Relaxed point defects in Ga5As3Te3 (Cm)

Each is one defect in a periodic cell, named by the atoms that it adds and removes. Nearby atoms may have rearranged, and its site needn't be the most stable one. Unless it was free, the lattice is the bulk crystal's, which may come from another functional.

One Ga vacancy (As18Ga29Te18), relaxed in r2SCAN:
65
Lattice="0 12.3111 0 8.2961 -6.1556 6.7032 12.972 -18.4667 -6.6235" pbc="T T T"
Te 9.437 -12.311 -4.324
As 9.438 -8.133 -4.177
As 9.438 -4.178 -4.177
As 12.966 -14.319 -4.133
As 12.966 -10.303 -4.133
Te 13.376 -6.156 -3.605
Ga 15.358 -14.53 -3.427
Ga 8.212 -10.134 -3.394
Ga 15.358 -10.092 -3.427
Ga 8.212 -2.177 -3.394
Ga 11.752 -8.326 -3.288
Ga 11.752 -3.985 -3.288
Ga 11.863 -12.311 -3.11
Ga 8.302 -6.156 -3.132
As 15.006 -6.156 -1.418
Te 18.722 -20.402 -0.751
Te 18.722 -16.532 -0.751
Te 15.211 -14.265 -0.783
Te 15.211 -10.357 -0.783
Te 4.59 -4.227 -0.823
Te 8.054 -1.922 -0.768
Te 8.054 1.922 -0.768
Te 4.59 4.227 -0.823
As 11.994 -12.311 -0.672
Te 11.547 -8.16 -0.671
As 8.5 -6.156 -0.711
Te 11.547 -4.151 -0.671
As 4.917 0 -0.745
As 1.377 6.156 -0.667
As 19.136 -12.311 -0.633
Ga 14.124 -8.03 -0.051
Ga 14.124 -4.281 -0.051
Ga 17.764 -14.189 0.025
Ga 17.764 -10.433 0.025
Ga 7.127 -8.011 0.009
Ga 7.127 -4.3 0.009
Ga 10.591 -10.497 0.066
Ga 3.622 -1.898 0.055
Ga 10.591 -1.815 0.066
Ga 3.622 1.898 0.055
Te 14.219 -12.311 2.32
Te 3.604 6.156 2.326
Te 10.643 -6.156 2.391
Te 7.119 0 2.38
As 14.178 -8.137 2.454
As 7.078 -4.161 2.501
As 14.178 -4.174 2.454
As 3.489 -1.878 2.497
As 3.489 1.878 2.497
As 7.078 4.161 2.501
As 10.589 -10.324 2.55
As 10.589 -1.988 2.55
Ga 5.791 -2.181 3.221
Ga 5.791 2.181 3.221
Ga 12.962 -10.145 3.258
Ga 9.394 -8.313 3.348
Ga 9.394 -3.998 3.348
Ga 12.962 -2.166 3.258
Ga 13.069 -6.156 3.542
Ga 9.491 0 3.619
Ga 5.983 6.156 3.554
Te 9.333 -4.217 5.979
Te 9.333 4.217 5.979
Ga 8.298 -1.875 6.7
Ga 8.298 1.875 6.7
